Relaxed structures from a DFT study of EtSH adsorbed on bare AlN(10-10)

They can include metastable forms and reference structures, such as a clean host or a free molecule. Learned potentials proposed many of the starting structures, and made any amorphous part.

A slab (Al48C2H6N48S), relaxed in r2SCAN+rVV10 with the first 48 atoms held:
105
Lattice="10.556 0 0 -4.6852 8.7729 0 0 0 30" pbc="T T F"
N 8.3 0.931 5.001
N 0.482 2.393 5
N 3.22 3.856 5
N 5.958 5.318 5
N -1.861 6.78 5
N 0.877 8.242 5
Al 1.306 0.851 5.201
Al 4.044 2.313 5.201
Al 6.782 3.775 5.202
Al -1.037 5.237 5.201
Al 1.701 6.699 5.201
Al 4.439 8.161 5.201
Al 6.656 0.716 5.763
N 3.024 0.928 5.84
Al -1.162 2.178 5.763
N 5.762 2.39 5.841
Al 1.576 3.64 5.763
N -2.057 3.853 5.841
Al 4.313 5.102 5.763
N 0.681 5.315 5.84
Al -3.505 6.564 5.763
N 3.419 6.777 5.84
Al -0.767 8.026 5.763
N -4.399 8.239 5.84
N 6.92 0.221 7.64
N -0.898 1.683 7.64
N 1.84 3.146 7.64
N 4.577 4.608 7.64
N -3.241 6.07 7.64
N -0.503 7.532 7.64
Al -0.009 0.019 7.68
Al 2.728 1.482 7.68
Al 5.466 2.944 7.681
Al -2.352 4.406 7.681
Al 0.386 5.868 7.68
Al 3.123 7.33 7.68
Al 5.277 0.003 8.512
N 1.644 0.218 8.535
Al 8.015 1.465 8.512
N 4.381 1.681 8.535
Al 0.197 2.927 8.512
N 7.119 3.143 8.536
Al 2.934 4.389 8.512
N -0.699 4.605 8.535
Al 5.673 5.851 8.512
N 2.038 6.067 8.535
Al -2.146 7.314 8.512
N 4.777 7.529 8.535
Al 1.37 0.729 10.343
N 8.278 0.944 10.322
Al 4.113 2.196 10.343
N 0.472 2.412 10.32
Al 6.844 3.665 10.345
N 3.22 3.881 10.321
Al -0.981 5.134 10.335
N 5.96 5.344 10.327
Al 1.757 6.588 10.346
N -1.87 6.799 10.318
Al 4.497 8.039 10.345
N 0.853 8.254 10.329
Al 6.622 0.741 11.185
N 3.014 0.955 11.197
Al 9.37 2.202 11.159
N 5.757 2.419 11.216
Al 1.566 3.676 11.158
N -2.053 3.879 11.227
Al 4.31 5.145 11.182
N 0.656 5.331 11.23
Al -3.506 6.611 11.21
N 3.398 6.798 11.222
Al -0.806 8.053 11.216
N 6.139 8.262 11.204
N 6.912 0.186 13.031
N 9.646 1.644 12.985
N 1.877 3.135 12.981
N 4.61 4.598 13.024
N -3.207 6.069 13.026
N -0.53 7.508 13.041
Al 2.76 1.439 13.056
Al 5.485 2.913 13.093
Al 8.173 4.379 13.054
Al 0.42 5.883 13.06
Al 3.141 7.294 13.103
Al 5.885 8.742 13.07
Al 7.939 1.566 13.647
Al 0.214 2.895 13.637
Al 2.892 4.507 13.643
Al 5.19 0.102 13.698
Al 5.641 5.978 13.69
N 1.622 0.274 13.832
N 4.389 1.673 13.836
N 7.14 3.122 13.86
N -0.644 4.502 13.87
N 2.043 6.036 13.87
N 4.785 7.513 13.851
Al -2.227 7.437 13.962
H -0.825 4.843 14.825
H 4.735 0.178 15.809
S -2.04 6.491 16.017
H 0.762 7.313 16.154
C 0.188 8.151 16.559
C -1.181 7.719 17.069
H -1.833 8.585 17.195
H 0.778 8.621 17.351
H -1.078 7.236 18.041

A slab (Al48C2H6N48S), relaxed in r2SCAN+rVV10 with the first 48 atoms held:
105
Lattice="10.556 0 0 -4.6852 8.7729 0 0 0 30" pbc="T T F"
N 8.3 0.931 5.001
N 0.482 2.393 5
N 3.22 3.856 5
N 5.958 5.318 5
N -1.861 6.78 5
N 0.877 8.242 5
Al 1.306 0.851 5.201
Al 4.044 2.313 5.201
Al 6.782 3.775 5.202
Al -1.037 5.237 5.201
Al 1.701 6.699 5.201
Al 4.439 8.161 5.201
Al 6.656 0.716 5.763
N 3.024 0.928 5.84
Al -1.162 2.178 5.763
N 5.762 2.39 5.841
Al 1.576 3.64 5.763
N -2.057 3.853 5.841
Al 4.313 5.102 5.763
N 0.681 5.315 5.84
Al -3.505 6.564 5.763
N 3.419 6.777 5.84
Al -0.767 8.026 5.763
N -4.399 8.239 5.84
N 6.92 0.221 7.64
N -0.898 1.683 7.64
N 1.84 3.146 7.64
N 4.577 4.608 7.64
N -3.241 6.07 7.64
N -0.503 7.532 7.64
Al -0.009 0.019 7.68
Al 2.728 1.482 7.68
Al 5.466 2.944 7.681
Al -2.352 4.406 7.681
Al 0.386 5.868 7.68
Al 3.123 7.33 7.68
Al 5.277 0.003 8.512
N 1.644 0.218 8.535
Al 8.015 1.465 8.512
N 4.381 1.681 8.535
Al 0.197 2.927 8.512
N 7.119 3.143 8.536
Al 2.934 4.389 8.512
N -0.699 4.605 8.535
Al 5.673 5.851 8.512
N 2.038 6.067 8.535
Al -2.146 7.314 8.512
N 4.777 7.529 8.535
Al 1.375 0.734 10.343
N 8.29 0.949 10.32
Al 4.106 2.203 10.344
N 0.482 2.419 10.321
Al 6.837 3.671 10.336
N 3.223 3.882 10.327
Al -0.98 5.125 10.346
N 5.948 5.337 10.318
Al 1.76 6.577 10.345
N -1.885 6.792 10.329
Al 4.503 8.039 10.343
N 0.855 8.255 10.322
Al 6.632 0.74 11.159
N 3.019 0.957 11.216
Al -1.171 2.213 11.158
N 5.764 2.417 11.227
Al 1.572 3.683 11.182
N 8.474 3.869 11.23
Al 4.312 5.149 11.21
N 0.66 5.336 11.222
Al 7.012 6.591 11.216
N 3.401 6.8 11.204
Al -0.801 8.051 11.186
N -4.409 8.266 11.197
N 6.908 0.181 12.985
N -0.861 1.673 12.981
N 1.872 3.135 13.024
N 4.612 4.607 13.028
N 7.289 6.046 13.041
N -0.512 7.496 13.032
Al 2.748 1.45 13.092
Al 5.436 2.917 13.054
Al -2.317 4.42 13.06
Al 0.403 5.831 13.103
Al 3.147 7.28 13.07
Al -4.663 8.749 13.056
Al 5.202 0.104 13.647
Al 8.032 1.432 13.636
Al 0.155 3.044 13.643
Al 2.903 4.516 13.689
Al -2.233 7.412 13.7
N 1.651 0.211 13.835
N 4.755 7.585 13.832
N 4.402 1.659 13.86
N 7.174 3.039 13.869
N -0.695 4.573 13.87
N 2.047 6.05 13.851
Al 5.592 5.975 13.963
H 6.993 3.381 14.824
H -2.678 7.494 15.802
S 5.79 5.029 16.018
H -1.958 5.849 16.107
C -2.524 6.681 16.535
C 6.673 6.242 17.067
H 6.026 7.106 17.221
H -1.917 7.138 17.322
H 6.797 5.745 18.03

A slab (Al48C2H6N48S), relaxed in r2SCAN+rVV10 with the first 48 atoms held:
105
Lattice="10.556 0 0 -4.6852 8.7729 0 0 0 30" pbc="T T F"
N 8.3 0.931 5.001
N 0.482 2.393 5
N 3.22 3.856 5
N 5.958 5.318 5
N -1.861 6.78 5
N 0.877 8.242 5
Al 1.306 0.851 5.201
Al 4.044 2.313 5.201
Al 6.782 3.775 5.202
Al -1.037 5.237 5.201
Al 1.701 6.699 5.201
Al 4.439 8.161 5.201
Al 6.656 0.716 5.763
N 3.024 0.928 5.84
Al -1.162 2.178 5.763
N 5.762 2.39 5.841
Al 1.576 3.64 5.763
N -2.057 3.853 5.841
Al 4.313 5.102 5.763
N 0.681 5.315 5.84
Al -3.505 6.564 5.763
N 3.419 6.777 5.84
Al -0.767 8.026 5.763
N -4.399 8.239 5.84
N 6.92 0.221 7.64
N -0.898 1.683 7.64
N 1.84 3.146 7.64
N 4.577 4.608 7.64
N -3.241 6.07 7.64
N -0.503 7.532 7.64
Al -0.009 0.019 7.68
Al 2.728 1.482 7.68
Al 5.466 2.944 7.681
Al -2.352 4.406 7.681
Al 0.386 5.868 7.68
Al 3.123 7.33 7.68
Al 5.277 0.003 8.512
N 1.644 0.218 8.535
Al 8.015 1.465 8.512
N 4.381 1.681 8.535
Al 0.197 2.927 8.512
N 7.119 3.143 8.536
Al 2.934 4.389 8.512
N -0.699 4.605 8.535
Al 5.673 5.851 8.512
N 2.038 6.067 8.535
Al -2.146 7.314 8.512
N 4.777 7.529 8.535
Al 1.369 0.733 10.346
N 8.291 0.948 10.322
Al 4.105 2.2 10.348
N 0.475 2.412 10.321
Al 6.841 3.66 10.345
N 3.213 3.878 10.325
Al -0.976 5.124 10.345
N 5.948 5.334 10.318
Al 1.765 6.58 10.347
N -1.876 6.798 10.324
Al 4.501 8.043 10.346
N 0.867 8.258 10.321
Al 6.637 0.749 11.172
N 3.011 0.953 11.223
Al -1.178 2.21 11.17
N 5.751 2.413 11.221
Al 1.56 3.675 11.174
N -2.067 3.873 11.215
Al 4.306 5.142 11.193
N 0.666 5.337 11.224
Al 7.019 6.594 11.187
N 3.405 6.801 11.217
Al -0.787 8.061 11.169
N -4.412 8.266 11.216
N 6.932 0.197 13.011
N -0.883 1.663 13.011
N 1.848 3.124 13.018
N 4.594 4.595 13.015
N 7.317 6.048 13.005
N -0.488 7.511 13.01
Al 2.742 1.449 13.102
Al 5.478 2.921 13.095
Al -2.34 4.38 13.075
Al 0.405 5.838 13.101
Al 3.156 7.294 13.091
Al 5.872 8.746 13.091
Al 5.214 0.125 13.643
Al 7.954 1.579 13.641
Al 0.128 3.052 13.645
Al 2.879 4.51 13.644
Al -2.213 7.428 13.622
Al 5.628 5.937 13.805
N 1.649 0.196 13.871
N 4.39 1.666 13.866
N 7.133 3.125 13.867
N -0.702 4.594 13.875
N 2.051 6.052 13.868
N 4.784 7.516 13.866
H 7.394 4.915 15.883
S 6.09 5.194 16.076
H -3.954 7.554 16.221
H 4.144 7.304 16.462
C 6.188 6.824 16.92
C 4.785 7.219 17.342
H 6.857 6.699 17.771
H 4.819 8.192 17.835
H 4.357 6.496 18.037

A slab (Al48C2H6N48S), relaxed in r2SCAN+rVV10 with the first 48 atoms held:
105
Lattice="10.556 0 0 -4.6852 8.7729 0 0 0 30" pbc="T T F"
N 8.3 0.931 5.001
N 0.482 2.393 5
N 3.22 3.856 5
N 5.958 5.318 5
N -1.861 6.78 5
N 0.877 8.242 5
Al 1.306 0.851 5.201
Al 4.044 2.313 5.201
Al 6.782 3.775 5.202
Al -1.037 5.237 5.201
Al 1.701 6.699 5.201
Al 4.439 8.161 5.201
Al 6.656 0.716 5.763
N 3.024 0.928 5.84
Al -1.162 2.178 5.763
N 5.762 2.39 5.841
Al 1.576 3.64 5.763
N -2.057 3.853 5.841
Al 4.313 5.102 5.763
N 0.681 5.315 5.84
Al -3.505 6.564 5.763
N 3.419 6.777 5.84
Al -0.767 8.026 5.763
N -4.399 8.239 5.84
N 6.92 0.221 7.64
N -0.898 1.683 7.64
N 1.84 3.146 7.64
N 4.577 4.608 7.64
N -3.241 6.07 7.64
N -0.503 7.532 7.64
Al -0.009 0.019 7.68
Al 2.728 1.482 7.68
Al 5.466 2.944 7.681
Al -2.352 4.406 7.681
Al 0.386 5.868 7.68
Al 3.123 7.33 7.68
Al 5.277 0.003 8.512
N 1.644 0.218 8.535
Al 8.015 1.465 8.512
N 4.381 1.681 8.535
Al 0.197 2.927 8.512
N 7.119 3.143 8.536
Al 2.934 4.389 8.512
N -0.699 4.605 8.535
Al 5.673 5.851 8.512
N 2.038 6.067 8.535
Al -2.146 7.314 8.512
N 4.777 7.529 8.535
Al 1.368 0.732 10.346
N 8.29 0.947 10.321
Al 4.106 2.194 10.346
N 0.473 2.411 10.321
Al 6.844 3.663 10.347
N 3.212 3.873 10.321
Al -0.976 5.123 10.344
N 5.951 5.341 10.324
Al 1.761 6.586 10.346
N -1.87 6.796 10.317
Al 4.503 8.043 10.348
N 0.861 8.26 10.325
Al 6.636 0.75 11.169
N 3.009 0.953 11.217
Al -1.18 2.21 11.172
N 5.75 2.415 11.219
Al 1.559 3.673 11.171
N -2.066 3.875 11.219
Al 4.298 5.138 11.171
N 0.669 5.336 11.219
Al -3.513 6.606 11.19
N 3.404 6.8 11.224
Al -0.799 8.055 11.19
N -4.413 8.265 11.22
N 6.935 0.199 13.012
N -0.885 1.659 13.012
N 1.851 3.124 13.011
N 4.586 4.587 13.012
N -3.224 6.058 13.006
N -0.501 7.51 13.015
Al 2.737 1.435 13.09
Al 5.481 2.913 13.094
Al -2.341 4.383 13.089
Al 0.399 5.844 13.083
Al 3.143 7.298 13.102
Al -4.66 8.756 13.099
Al 5.21 0.12 13.624
Al 7.952 1.588 13.642
Al 0.133 3.043 13.642
Al 2.868 4.511 13.642
Al 5.618 5.971 13.637
Al -2.191 7.397 13.809
N 1.654 0.204 13.879
N 4.387 1.664 13.859
N 7.127 3.129 13.861
N -0.689 4.589 13.87
N 2.04 6.053 13.875
N 4.79 7.511 13.869
S -1.909 6.454 16.038
H 3.712 0.609 16.062
H -0.579 6.255 16.078
H -3.039 8.308 16.897
C 3.719 0.131 17.045
C -2.073 7.879 17.173
H 0.015 8.454 17.22
H 3.582 0.917 17.792
H -2.146 7.468 18.18

A slab (Al48C2H6N48S), relaxed in r2SCAN+rVV10 with the first 48 atoms held:
105
Lattice="10.556 0 0 -4.6852 8.7729 0 0 0 30" pbc="T T F"
N 8.3 0.931 5.001
N 0.482 2.393 5
N 3.22 3.856 5
N 5.958 5.318 5
N -1.861 6.78 5
N 0.877 8.242 5
Al 1.306 0.851 5.201
Al 4.044 2.313 5.201
Al 6.782 3.775 5.202
Al -1.037 5.237 5.201
Al 1.701 6.699 5.201
Al 4.439 8.161 5.201
Al 6.656 0.716 5.763
N 3.024 0.928 5.84
Al -1.162 2.178 5.763
N 5.762 2.39 5.841
Al 1.576 3.64 5.763
N -2.057 3.853 5.841
Al 4.313 5.102 5.763
N 0.681 5.315 5.84
Al -3.505 6.564 5.763
N 3.419 6.777 5.84
Al -0.767 8.026 5.763
N -4.399 8.239 5.84
N 6.92 0.221 7.64
N -0.898 1.683 7.64
N 1.84 3.146 7.64
N 4.577 4.608 7.64
N -3.241 6.07 7.64
N -0.503 7.532 7.64
Al -0.009 0.019 7.68
Al 2.728 1.482 7.68
Al 5.466 2.944 7.681
Al -2.352 4.406 7.681
Al 0.386 5.868 7.68
Al 3.123 7.33 7.68
Al 5.277 0.003 8.512
N 1.644 0.218 8.535
Al 8.015 1.465 8.512
N 4.381 1.681 8.535
Al 0.197 2.927 8.512
N 7.119 3.143 8.536
Al 2.934 4.389 8.512
N -0.699 4.605 8.535
Al 5.673 5.851 8.512
N 2.038 6.067 8.535
Al -2.146 7.314 8.512
N 4.777 7.529 8.535
Al 1.37 0.732 10.346
N 8.288 0.947 10.321
Al 4.106 2.195 10.346
N 0.474 2.411 10.32
Al 6.843 3.663 10.345
N 3.214 3.876 10.323
Al -0.975 5.125 10.344
N 5.952 5.34 10.324
Al 1.76 6.584 10.348
N -1.871 6.797 10.319
Al 4.502 8.042 10.346
N 0.86 8.258 10.324
Al 6.633 0.747 11.169
N 3.012 0.955 11.217
Al -1.179 2.21 11.167
N 5.75 2.416 11.22
Al 1.559 3.675 11.171
N -2.067 3.875 11.216
Al 4.301 5.139 11.177
N 0.666 5.337 11.224
Al -3.515 6.604 11.193
N 3.404 6.8 11.221
Al -0.798 8.055 11.192
N -4.413 8.264 11.215
N 6.927 0.198 13.009
N -0.886 1.663 13.003
N 1.855 3.126 13.009
N 4.596 4.59 13.023
N -3.23 6.052 13.015
N -0.507 7.509 13.016
Al 2.74 1.438 13.092
Al 5.483 2.909 13.092
Al -2.336 4.379 13.076
Al 0.396 5.844 13.099
Al 3.142 7.3 13.095
Al -4.666 8.761 13.087
Al 5.205 0.115 13.639
Al 7.955 1.577 13.634
Al 0.138 3.041 13.638
Al 2.872 4.512 13.642
Al 5.614 5.983 13.664
Al -2.205 7.403 13.792
N 1.647 0.211 13.861
N 4.389 1.664 13.866
N 7.136 3.122 13.865
N -0.694 4.582 13.881
N 2.046 6.052 13.867
N 4.782 7.527 13.866
H 6.357 4.705 15.383
S -1.733 6.803 16.11
H -2.075 4.5 16.247
C 6.449 5.257 16.334
H 5.965 6.237 16.315
H -2.569 7.728 16.622
C -2.631 5.324 16.698
H 5.913 4.637 17.056
H -2.479 5.312 17.776

A slab (Al48C2H6N48S), relaxed in r2SCAN+rVV10 with the first 48 atoms held:
105
Lattice="10.556 0 0 -4.6852 8.7729 0 0 0 30" pbc="T T F"
N 8.3 0.931 5.001
N 0.482 2.393 5
N 3.22 3.856 5
N 5.958 5.318 5
N -1.861 6.78 5
N 0.877 8.242 5
Al 1.306 0.851 5.201
Al 4.044 2.313 5.201
Al 6.782 3.775 5.202
Al -1.037 5.237 5.201
Al 1.701 6.699 5.201
Al 4.439 8.161 5.201
Al 6.656 0.716 5.763
N 3.024 0.928 5.84
Al -1.162 2.178 5.763
N 5.762 2.39 5.841
Al 1.576 3.64 5.763
N -2.057 3.853 5.841
Al 4.313 5.102 5.763
N 0.681 5.315 5.84
Al -3.505 6.564 5.763
N 3.419 6.777 5.84
Al -0.767 8.026 5.763
N -4.399 8.239 5.84
N 6.92 0.221 7.64
N -0.898 1.683 7.64
N 1.84 3.146 7.64
N 4.577 4.608 7.64
N -3.241 6.07 7.64
N -0.503 7.532 7.64
Al -0.009 0.019 7.68
Al 2.728 1.482 7.68
Al 5.466 2.944 7.681
Al -2.352 4.406 7.681
Al 0.386 5.868 7.68
Al 3.123 7.33 7.68
Al 5.277 0.003 8.512
N 1.644 0.218 8.535
Al 8.015 1.465 8.512
N 4.381 1.681 8.535
Al 0.197 2.927 8.512
N 7.119 3.143 8.536
Al 2.934 4.389 8.512
N -0.699 4.605 8.535
Al 5.673 5.851 8.512
N 2.038 6.067 8.535
Al -2.146 7.314 8.512
N 4.777 7.529 8.535
Al 1.368 0.731 10.347
N 8.289 0.947 10.321
Al 4.107 2.194 10.346
N 0.472 2.41 10.32
Al 6.845 3.663 10.348
N 3.213 3.874 10.321
Al -0.978 5.123 10.343
N 5.953 5.341 10.325
Al 1.761 6.587 10.344
N -1.869 6.797 10.319
Al 4.503 8.043 10.347
N 0.86 8.259 10.326
Al 6.636 0.749 11.171
N 3.01 0.954 11.215
Al -1.181 2.21 11.172
N 5.751 2.415 11.219
Al 1.559 3.671 11.168
N -2.066 3.877 11.222
Al 4.299 5.139 11.17
N 0.669 5.336 11.214
Al -3.512 6.606 11.194
N 3.403 6.8 11.223
Al -0.799 8.056 11.194
N 6.141 8.264 11.218
N 6.932 0.198 13.015
N 9.668 1.659 13.009
N 1.852 3.125 13.006
N 4.59 4.589 13.011
N -3.221 6.06 13.016
N -0.5 7.509 13.022
Al 2.738 1.438 13.09
Al 5.482 2.914 13.094
Al -2.338 4.384 13.095
Al 0.399 5.84 13.071
Al 3.141 7.297 13.1
Al -4.663 8.757 13.095
Al 5.207 0.124 13.631
Al 7.951 1.587 13.642
Al 0.136 3.038 13.64
Al 2.872 4.507 13.637
Al 5.619 5.973 13.639
Al -2.192 7.407 13.814
N 1.649 0.21 13.866
N 4.386 1.669 13.857
N 7.128 3.129 13.864
N -0.683 4.587 13.871
N 2.04 6.047 13.874
N 4.787 7.512 13.868
H 0.371 6.092 15.752
H 0.057 8.703 15.964
S -1.919 6.525 16.085
C -0.152 6.608 16.56
H -2.324 7.639 16.729
C 0.364 8.017 16.765
H 1.455 8.002 16.817
H -0.05 6.01 17.465
H -0.019 8.464 17.685

A slab (Al48C2H6N48S), relaxed in r2SCAN+rVV10 with the first 48 atoms held:
105
Lattice="10.556 0 0 -4.6852 8.7729 0 0 0 30" pbc="T T F"
N 8.3 0.931 5.001
N 0.482 2.393 5
N 3.22 3.856 5
N 5.958 5.318 5
N -1.861 6.78 5
N 0.877 8.242 5
Al 1.306 0.851 5.201
Al 4.044 2.313 5.201
Al 6.782 3.775 5.202
Al -1.037 5.237 5.201
Al 1.701 6.699 5.201
Al 4.439 8.161 5.201
Al 6.656 0.716 5.763
N 3.024 0.928 5.84
Al -1.162 2.178 5.763
N 5.762 2.39 5.841
Al 1.576 3.64 5.763
N -2.057 3.853 5.841
Al 4.313 5.102 5.763
N 0.681 5.315 5.84
Al -3.505 6.564 5.763
N 3.419 6.777 5.84
Al -0.767 8.026 5.763
N -4.399 8.239 5.84
N 6.92 0.221 7.64
N -0.898 1.683 7.64
N 1.84 3.146 7.64
N 4.577 4.608 7.64
N -3.241 6.07 7.64
N -0.503 7.532 7.64
Al -0.009 0.019 7.68
Al 2.728 1.482 7.68
Al 5.466 2.944 7.681
Al -2.352 4.406 7.681
Al 0.386 5.868 7.68
Al 3.123 7.33 7.68
Al 5.277 0.003 8.512
N 1.644 0.218 8.535
Al 8.015 1.465 8.512
N 4.381 1.681 8.535
Al 0.197 2.927 8.512
N 7.119 3.143 8.536
Al 2.934 4.389 8.512
N -0.699 4.605 8.535
Al 5.673 5.851 8.512
N 2.038 6.067 8.535
Al -2.146 7.314 8.512
N 4.777 7.529 8.535
Al 1.37 0.728 10.344
N 8.278 0.945 10.323
Al 4.113 2.197 10.342
N 0.47 2.411 10.321
Al 6.844 3.664 10.347
N 3.219 3.88 10.319
Al -0.981 5.133 10.335
N 5.962 5.345 10.331
Al 1.757 6.588 10.344
N -1.871 6.798 10.318
Al 4.497 8.039 10.345
N 0.855 8.255 10.325
Al 6.622 0.74 11.187
N 3.014 0.958 11.196
Al 9.369 2.203 11.161
N 5.756 2.418 11.219
Al 1.567 3.673 11.158
N -2.055 3.882 11.231
Al 4.307 5.143 11.179
N 0.658 5.328 11.226
Al -3.502 6.612 11.216
N 3.397 6.798 11.221
Al -0.804 8.056 11.21
N 6.139 8.26 11.204
N 6.911 0.187 13.031
N 9.645 1.644 12.988
N 1.876 3.134 12.982
N 4.604 4.592 13.02
N -3.204 6.071 13.05
N -0.524 7.511 13.017
Al 2.762 1.437 13.058
Al 5.483 2.906 13.097
Al 8.174 4.378 13.062
Al 0.418 5.883 13.051
Al 3.137 7.296 13.101
Al 5.884 8.742 13.069
Al 7.938 1.566 13.648
Al 0.214 2.895 13.64
Al 2.888 4.508 13.644
Al 5.19 0.095 13.71
Al 5.629 5.976 13.67
N 1.622 0.269 13.824
N 4.389 1.668 13.847
N 7.137 3.122 13.865
N -0.644 4.502 13.87
N 2.038 6.037 13.866
N 4.783 7.511 13.85
Al -2.206 7.443 13.958
H -0.803 4.867 14.821
H 0.54 7.681 15.594
H 4.041 0.171 16.124
S -1.645 6.739 16.053
C -0.278 7.931 16.312
C 0.311 7.822 17.707
H 1.128 8.537 17.834
H 0.697 6.818 17.886
H -0.454 8.034 18.454

A slab (Al48C2H6N48S), relaxed in r2SCAN+rVV10 with the first 48 atoms held:
105
Lattice="10.556 0 0 -4.6852 8.7729 0 0 0 30" pbc="T T F"
N 8.3 0.931 5.001
N 0.482 2.393 5
N 3.22 3.856 5
N 5.958 5.318 5
N -1.861 6.78 5
N 0.877 8.242 5
Al 1.306 0.851 5.201
Al 4.044 2.313 5.201
Al 6.782 3.775 5.202
Al -1.037 5.237 5.201
Al 1.701 6.699 5.201
Al 4.439 8.161 5.201
Al 6.656 0.716 5.763
N 3.024 0.928 5.84
Al -1.162 2.178 5.763
N 5.762 2.39 5.841
Al 1.576 3.64 5.763
N -2.057 3.853 5.841
Al 4.313 5.102 5.763
N 0.681 5.315 5.84
Al -3.505 6.564 5.763
N 3.419 6.777 5.84
Al -0.767 8.026 5.763
N -4.399 8.239 5.84
N 6.92 0.221 7.64
N -0.898 1.683 7.64
N 1.84 3.146 7.64
N 4.577 4.608 7.64
N -3.241 6.07 7.64
N -0.503 7.532 7.64
Al -0.009 0.019 7.68
Al 2.728 1.482 7.68
Al 5.466 2.944 7.681
Al -2.352 4.406 7.681
Al 0.386 5.868 7.68
Al 3.123 7.33 7.68
Al 5.277 0.003 8.512
N 1.644 0.218 8.535
Al 8.015 1.465 8.512
N 4.381 1.681 8.535
Al 0.197 2.927 8.512
N 7.119 3.143 8.536
Al 2.934 4.389 8.512
N -0.699 4.605 8.535
Al 5.673 5.851 8.512
N 2.038 6.067 8.535
Al -2.146 7.314 8.512
N 4.777 7.529 8.535
Al 1.371 0.742 10.331
N 8.285 0.942 10.324
N 0.484 2.419 10.322
Al 6.834 3.661 10.341
N 3.223 3.882 10.344
Al -0.978 5.126 10.339
N 5.941 5.333 10.305
Al 1.767 6.587 10.35
N -1.868 6.8 10.305
Al 4.497 8.037 10.342
N 0.851 8.259 10.339
Al 4.109 2.198 10.351
Al 6.628 0.75 11.186
N 3.002 0.942 11.233
Al -1.18 2.209 11.155
N 5.743 2.42 11.234
Al 1.565 3.69 11.177
N 8.491 3.861 11.188
Al 4.327 5.146 11.232
N 0.665 5.347 11.221
Al 7.031 6.594 11.159
N 3.41 6.798 11.223
Al -0.806 8.034 11.215
N -4.401 8.276 11.197
N 7.314 6.043 12.892
N 6.926 0.189 13.02
N -0.866 1.662 13.001
N 1.857 3.122 13.035
Al 8.192 4.385 13.03
Al 5.837 8.732 13.015
Al 2.784 1.466 13.055
Al 5.488 2.929 13.127
N 4.628 4.62 13.098
Al 0.398 5.859 13.092
Al 3.162 7.288 13.101
N -0.544 7.509 13.076
Al 7.966 1.565 13.644
Al 0.111 3.09 13.603
Al 5.208 0.106 13.668
Al 2.892 4.521 13.676
N -0.722 4.616 13.829
N 4.797 7.529 13.848
N 1.66 0.173 13.857
N 4.39 1.659 13.88
N 7.155 3.113 13.85
Al 5.726 5.984 13.883
N 2.042 6.053 13.863
Al -2.224 7.213 13.892
H 1.484 0.413 14.834
H 8.165 4.285 15.891
S -3.339 6.503 15.878
H -0.446 5.761 16.363
C -2.47 5.075 16.637
C -1.114 5.479 17.179
H 7.422 4.737 17.434
H -0.658 4.635 17.704
H -1.194 6.311 17.881
